Relaxed surfaces of SrRuO4 (I41/a)

Miller indices refer to the conventional cell with roughly a = 5.4 Å, c = 12.0 Å. A slab's termination, or an adsorbate's site, needn't be the most stable one. Unless it was free, the lattice is the bulk crystal's, which may come from another functional.

A (123) slab (80 O, 20 Ru and 20 Sr atoms), relaxed in r2SCAN with the first 48 atoms held:
120
Lattice="7.1442 0 0 3.0943 23.7125 0 0 0 25.7325" pbc="T T F"
Ru 5.415 11.297 11.059
Ru 3.39 23.153 11.059
O 5.356 3.884 11.354
O 3.331 15.74 11.354
O 0.908 1.049 11.487
O 6.027 12.906 11.487
Sr 1.843 9.466 11.575
O 6.445 9.968 11.625
Sr 6.962 21.323 11.575
O 4.42 21.824 11.625
O 3.427 5.994 11.832
O 3.831 11.108 11.835
O 8.546 17.851 11.832
O 8.95 22.964 11.835
O 7.957 7.134 12.042
O 5.932 18.99 12.042
Sr 5.415 7.636 12.092
Sr 3.39 19.492 12.092
O 1.231 4.197 12.18
O 6.35 16.053 12.18
O 3.926 1.362 12.313
O 1.901 13.219 12.313
Ru 1.843 5.806 12.608
Ru 6.962 17.662 12.608
Ru 5.415 3.975 13.124
Ru 3.39 15.832 13.124
O 3.331 8.419 13.42
O 8.451 20.275 13.42
Sr 1.843 2.145 13.641
O 6.027 5.584 13.552
Sr 6.962 14.001 13.641
O 4.002 17.441 13.552
O 6.445 2.647 13.691
O 4.42 14.503 13.691
O 3.831 3.787 13.901
O 1.402 10.529 13.897
O 8.95 15.643 13.901
O 6.521 22.386 13.897
O 5.932 11.669 14.108
O 3.907 23.525 14.108
Sr 5.415 0.315 14.157
O 6.35 8.732 14.246
Sr 3.39 12.171 14.157
O 4.325 20.588 14.246
O 1.901 5.897 14.379
O 7.021 17.754 14.379
Ru 6.962 10.341 14.674
Ru 4.937 22.197 14.674
O 7.125 6.931 7.207
O 5.1 18.787 7.207
O 3.909 9.361 7.431
O 9.029 21.218 7.431
O 3.312 6.678 8.08
O 8.431 18.535 8.08
O 5.979 4.415 8.39
O 3.954 16.272 8.39
Ru 3.045 8.33 8.538
Sr 6.208 9.095 8.503
Ru 8.166 20.186 8.538
Sr 4.183 20.951 8.503
Ru 6.986 5.879 8.576
Ru 4.961 17.735 8.576
O 1.401 8.757 9.116
O 6.521 20.613 9.116
O 1.285 5.169 9.334
O 5.373 11.227 9.314
O 6.404 17.025 9.334
O 3.349 23.084 9.314
Sr 3.804 4.808 9.612
Sr 8.923 16.664 9.612
O 5.986 6.805 9.748
O 3.961 18.661 9.748
O 5.421 1.51 9.793
O 3.396 13.366 9.793
O 2.805 2.548 9.892
O 7.924 14.405 9.892
Sr 7.418 2.933 10.058
O 3.948 8.63 10.092
O 8.372 11.506 10.083
Sr 5.393 14.789 10.058
O 9.068 20.486 10.092
O 6.347 23.363 10.083
Ru 3.858 1.225 10.528
Ru 1.833 13.081 10.528
Ru 3.4 8.557 15.204
Ru 8.519 20.413 15.204
O 3.31 1.151 15.641
O 4.005 10.131 15.649
O 8.428 13.007 15.641
O 9.124 21.987 15.649
Sr 6.984 6.848 15.674
Sr 4.96 18.704 15.674
O 4.453 7.233 15.841
O 9.572 19.089 15.841
O 1.837 8.272 15.94
O 6.956 20.128 15.94
O 1.272 2.976 15.985
O 6.391 14.832 15.985
Sr 3.454 4.973 16.121
Sr 8.573 16.829 16.121
O 5.973 4.612 16.399
O 7.004 10.41 16.419
O 3.948 16.468 16.399
O 4.979 22.266 16.419
O 5.857 1.025 16.617
O 3.831 12.881 16.617
Sr 1.05 0.686 17.23
Ru 4.212 1.451 17.195
Ru 7.416 3.902 17.156
Sr 6.169 12.543 17.23
Ru 2.187 13.307 17.195
Ru 5.391 15.759 17.156
O 1.279 5.366 17.343
O 6.398 17.222 17.343
O 3.946 3.103 17.653
O 9.065 14.959 17.653
O 3.349 0.42 18.302
O 8.467 12.276 18.302
O 7.277 2.85 18.525
O 5.252 14.706 18.526

A (001) slab (32 O, 8 Ru and 8 Sr atoms), relaxed in r2SCAN:
48
Lattice="7.6071 0 0 0 7.6071 0 0 0 26.4116" pbc="T T F"
O 4.708 0.525 7.828
O 4.186 4.586 7.88
O 7.495 0.774 7.961
O 1.439 3.977 7.976
Sr 2.318 1.027 8.711
Sr 6.654 4.659 8.756
Ru 2.812 4.587 8.947
Ru 6.017 0.78 8.953
O 2.177 6.182 9.456
O 6.047 2.435 9.613
O 6.502 6.921 9.957
O 2.812 3.159 10.075
O 4.282 0.531 10.541
O 4.773 5.069 10.535
O 1.075 1.256 10.79
O 0.307 4.271 10.835
Ru 4.819 6.645 11.412
Ru 0.974 2.822 11.636
Sr 4.732 2.854 11.784
Sr 0.906 6.555 11.763
O 3.38 6.298 12.441
O 6.091 6.948 12.593
O 7.156 2.435 12.656
O 2.287 3.244 12.73
O 1.517 0.559 13.682
O 4.255 1.368 13.755
O 5.32 4.463 13.819
O 0.423 5.113 13.971
Sr 6.679 0.95 14.627
Sr 2.898 4.856 14.649
Ru 2.829 0.981 14.775
Ru 6.591 4.766 15
O 2.728 2.548 15.621
O 3.497 7.14 15.577
O 7.129 3.273 15.871
O 6.638 6.342 15.877
O 0.992 0.644 16.337
O 4.908 4.49 16.454
O 5.364 1.369 16.799
O 1.626 5.229 16.956
Ru 5.394 3.024 17.459
Ru 0.992 6.824 17.465
Sr 1.485 2.777 17.7
Sr 4.757 6.752 17.656
O 2.365 7.433 18.436
O 3.916 3.029 18.451
O 7.225 6.825 18.531
O 6.703 3.279 18.584

A (101) slab (48 O, 12 Ru and 12 Sr atoms), relaxed in r2SCAN:
72
Lattice="7.1442 0 0 -3.0943 9.9667 0 0 0 28.916" pbc="T T F"
O 3.807 3.909 7.646
O -1.312 8.892 7.646
Sr 0.648 1.114 8.02
O 5.392 1.56 7.968
Sr 2.673 6.097 8.02
O 0.273 6.543 7.968
O 0.329 3.604 8.506
O 2.354 8.588 8.506
Ru 4.257 2.632 8.771
Ru -0.862 7.615 8.771
O 2.771 1.687 9.124
O 4.796 6.67 9.124
O 2.314 4.792 10.023
O -2.806 9.775 10.023
Ru 0.694 4.033 10.164
Ru 2.719 9.016 10.164
O 4.948 3.22 10.309
O -0.172 8.203 10.309
O 4.839 0.307 10.946
O -0.28 5.29 10.946
O 0.777 2.571 11.164
O 2.802 7.555 11.164
Sr 2.324 0.507 11.391
Sr 4.349 5.49 11.391
Sr 5.872 1.965 12.591
Sr 0.753 6.948 12.59
O 2.249 4.839 12.822
O -2.871 9.822 12.822
O 3.353 2.223 13.039
O -1.767 7.206 13.039
O 5.288 4.325 13.473
O 0.168 9.309 13.473
Ru 2.321 3.413 13.863
Ru 4.346 8.396 13.863
O 0.741 2.647 14.108
O 2.766 7.63 14.108
O 5.447 0.645 14.808
O 0.328 5.628 14.808
Ru -1.252 4.862 15.053
Ru 0.773 9.845 15.053
O 2.926 3.949 15.443
O -2.193 8.933 15.443
O 2.836 1.069 15.877
O 4.861 6.052 15.877
O 5.965 3.436 16.094
O 0.846 8.419 16.094
Sr 0.317 1.327 16.326
Sr 2.342 6.31 16.326
Sr 3.865 2.784 17.525
Sr -1.254 7.768 17.525
O 5.412 0.72 17.752
O 0.293 5.704 17.752
O 1.349 2.984 17.97
O 3.374 7.968 17.97
O 1.241 0.071 18.607
O 3.266 5.055 18.607
Ru 0.375 4.242 18.753
Ru 2.4 9.226 18.753
O 5.9 3.483 18.893
O 0.781 8.466 18.893
O 3.417 1.605 19.792
O -1.702 6.588 19.792
Ru 1.931 0.66 20.145
Ru 3.956 5.643 20.145
O 0.74 4.67 20.41
O 2.765 9.654 20.41
O 0.797 1.732 20.948
Sr 5.541 2.178 20.896
O 2.822 6.715 20.948
Sr 0.421 7.161 20.896
O 4.407 4.366 21.27
O -0.713 9.35 21.27

A (114) slab (48 O, 12 Ru and 12 Sr atoms), relaxed in r2SCAN:
72
Lattice="7.6071 0 0 -3.8036 9.7181 0 0 0 31.7198" pbc="T T F"
O 0.434 4.111 8.079
O 5.368 3.402 9.413
Ru -0.736 4.378 9.36
O -1.168 6.072 9.439
Sr 2.644 4.177 9.502
O -0.076 1.37 10.002
O 2.683 1.709 9.979
O 2.648 6.622 10.257
O -2.48 8.779 10.459
Sr 5.118 1.17 10.583
O 0.483 4.265 10.696
Ru 1.386 0.767 10.806
Sr -1.033 7.107 11.717
O 3.242 4.154 11.913
Ru 2.739 7.294 11.867
O 2.245 8.997 11.894
O 3.166 0.049 12.145
O 0.926 1.314 12.498
O -1.675 4.777 12.459
O 1.361 6.479 12.731
O 4.251 7.045 12.727
O 5.323 2.213 12.77
Ru 4.549 3.809 13.054
Sr 0.749 3.873 13.075
Ru 2.676 0.655 13.785
O 2.728 2.437 14.085
O -0.645 7.154 14.201
Sr 6.611 0.626 14.252
O 4.297 4.516 14.64
O -2.397 9.462 14.59
O 4.118 0.227 14.762
O 2.391 7.952 14.865
Ru 0.94 6.909 14.972
O -0.492 2.955 15.06
O 1.345 5.211 15.153
Sr 4.741 6.931 15.285
Sr 2.836 3.41 16.434
O -1.376 5.129 16.567
Ru -0.97 3.432 16.747
O 0.462 7.385 16.66
O 5.186 2.389 16.855
O 7.263 0.395 16.958
O 2.367 0.879 17.131
O 3.281 5.824 17.079
O 0.615 3.187 17.518
Sr 0.966 9.714 17.466
O -2.758 7.904 17.635
Ru -2.706 9.685 17.935
Sr -0.78 6.466 18.643
Ru 3.028 6.532 18.665
O 2.254 8.127 18.949
O 3.326 3.297 18.992
O -1.391 3.861 18.989
O -0.954 9.026 19.222
O 1.644 5.563 19.261
O 0.608 0.573 19.575
O 5.332 1.343 19.824
O 4.334 6.186 19.807
Ru 4.838 3.046 19.852
Sr 1.003 3.234 20.002
Ru -1.415 9.573 20.914
O -0.512 6.077 21.024
Sr 2.459 9.17 21.136
O 2.451 1.561 21.26
O 4.929 3.717 21.463
O -2.713 8.631 21.74
O 0.046 8.971 21.72
Sr 4.933 6.163 22.217
O 1.139 4.27 22.279
O 2.21 6.939 22.306
Ru 0.707 5.964 22.359
O -0.464 6.231 23.64

A (114) slab (80 O, 20 Ru and 20 Sr atoms), relaxed in r2SCAN:
120
Lattice="7.6071 0 0 -3.8036 9.7181 0 0 0 41.1876" pbc="T T F"
O 0.447 4.145 8.079
O 5.388 3.408 9.411
Ru -0.713 4.384 9.375
Sr 2.673 4.168 9.499
O -1.124 6.079 9.509
O -0.06 1.345 9.987
O 2.705 1.715 9.987
O 2.712 6.598 10.244
O -2.438 8.785 10.459
Sr 5.133 1.153 10.551
O 0.517 4.198 10.69
Ru 1.404 0.771 10.808
Sr -1.055 7.133 11.782
O 3.247 4.211 11.943
Ru 2.713 7.23 11.871
O 2.209 8.939 11.855
O 3.166 0.066 12.173
O 0.922 1.323 12.494
O -1.661 4.772 12.461
O 5.263 2.206 12.738
O 1.323 6.436 12.712
O 4.222 7.073 12.767
Ru 4.558 3.823 13.069
Sr 0.787 3.884 13.065
Ru 2.671 0.684 13.808
Sr 6.568 0.549 14.13
O 2.713 2.461 14.126
O -0.661 7.131 14.278
O -2.403 9.48 14.604
O 4.325 4.519 14.669
O 4.107 0.237 14.786
O -0.599 2.953 14.94
O 2.347 7.901 14.873
Ru 0.903 6.875 15.081
O 1.305 5.162 15.22
Sr 4.711 6.957 15.351
Sr 2.831 3.503 16.507
Ru -1.005 3.443 16.612
O 7.118 0.395 16.663
O -1.414 5.15 16.666
O 0.463 7.342 16.763
O 5.157 2.464 16.934
O 2.401 1.044 17.138
O 3.286 5.94 17.215
Sr 4.696 0.011 17.517
O 0.482 3.097 17.517
O -2.447 8.171 17.533
Ru 0.952 0.179 17.668
Sr -0.935 6.475 18.799
Ru 2.866 6.456 18.85
O 2.392 8.167 18.925
O 3.322 3.412 19.027
O 0.588 0.633 19.343
O 1.421 5.543 19.337
O -1.447 3.945 19.375
O -0.59 8.92 19.549
O 5.105 1.315 19.821
O 4.306 6.249 19.861
Ru 4.758 3.042 20.002
Sr 0.967 3.111 20.05
Sr 2.836 9.417 21.138
Ru -0.954 9.487 21.186
O -0.503 6.28 21.327
O 2.502 1.496 21.366
O 4.393 3.609 21.639
O -0.588 2.178 21.845
O -2.356 8.585 21.815
O 2.383 6.986 21.851
O 0.482 9.117 22.161
O 1.411 4.362 22.262
Ru 0.938 6.073 22.337
Sr 4.739 6.053 22.388
Ru -0.952 2.631 23.52
Sr 2.911 2.799 23.67
O -1.356 4.358 23.654
O 3.321 9.432 23.67
O 0.518 6.588 23.973
O 5.206 1.766 24.05
O 2.451 0.347 24.254
O 3.34 5.187 24.425
O 0.489 2.415 24.525
O -2.39 7.378 24.522
Ru -2.798 9.085 24.575
Sr 0.972 9.026 24.681
Sr -0.908 5.571 25.836
O 2.498 7.366 25.968
Ru 2.9 5.653 26.107
O -3.204 9.575 26.247
O 1.456 4.627 26.315
O 3.5 2.573 26.402
O -0.522 8.01 26.518
O 6.206 3.049 26.584
O 4.465 5.398 26.91
O 4.894 0.35 27.062
Sr 1.039 2.261 27.057
Ru 4.936 2.127 27.38
Sr 3.017 8.644 28.122
Ru -0.755 8.705 28.119
O 2.344 0.604 28.449
O -0.418 5.456 28.421
O 2.481 6.093 28.475
O 6.685 1.487 28.694
O -2.143 7.756 28.726
O 4.441 2.744 29.015
O 0.556 8.317 29.244
O 1.594 3.589 29.332
Ru 1.09 5.298 29.317
Sr 4.858 5.396 29.406
Ru 6.203 2.04 30.38
O 3.287 8.33 30.498
Sr 2.474 1.657 30.636
O -1.366 3.744 30.728
O 1.092 5.93 30.943
O 4.902 1.095 31.201
O 0.06 1.465 31.201
O 4.928 6.45 31.679
Sr 1.131 8.36 31.689
Ru -3.09 8.145 31.812
O -1.584 9.121 31.777
O 3.357 8.384 33.108

A (110) slab (32 O, 8 Ru and 8 Sr atoms), relaxed in r2SCAN:
48
Lattice="7.1442 0 0 3.0943 6.4394 0 0 0 31.5772" pbc="T T F"
O 3.952 4.394 7.666
O 3.85 1.791 8.789
Ru 3.439 3.489 9.016
Sr 8.348 6.339 9.36
O 8.87 3.879 9.453
O 0.516 0.034 9.671
O 4.427 3.887 10.518
O 6.405 5.665 10.588
Ru 4.752 6.206 10.982
Sr 7.025 3.143 11.127
O 1.872 1.511 11.443
O 5.759 0.992 11.554
O 8.448 4.745 12.464
O 4.112 5.621 12.537
Sr 3.386 3.128 12.825
Ru 8.487 6.435 12.999
O 3.803 0.656 13.408
O 5.914 3.11 13.429
O 6.402 0.267 14.419
O 1.368 2.54 14.408
Sr 4.894 6.414 14.804
Ru 6.941 3.217 14.88
O 7.026 4.956 15.217
O 3.916 4.036 15.261
O 6.319 2.403 16.318
O 3.211 1.481 16.363
Ru 3.295 3.22 16.7
Sr 5.343 0.023 16.774
O 8.868 3.897 17.172
O 3.835 6.175 17.161
O 4.321 3.33 18.151
O 6.435 5.781 18.171
Ru 1.753 0.004 18.58
Sr 6.849 3.308 18.754
O 6.118 0.819 19.042
O 1.788 1.693 19.116
O 4.476 5.449 20.025
O 8.361 4.927 20.137
Sr 3.211 3.298 20.453
Ru 5.481 0.231 20.597
O 3.83 0.774 20.993
O 5.807 2.56 21.061
O 9.719 6.404 21.906
O 1.364 2.562 22.126
Sr 1.886 0.101 22.22
Ru 6.795 2.955 22.563
O 6.388 4.653 22.793
O 6.279 2.046 23.909
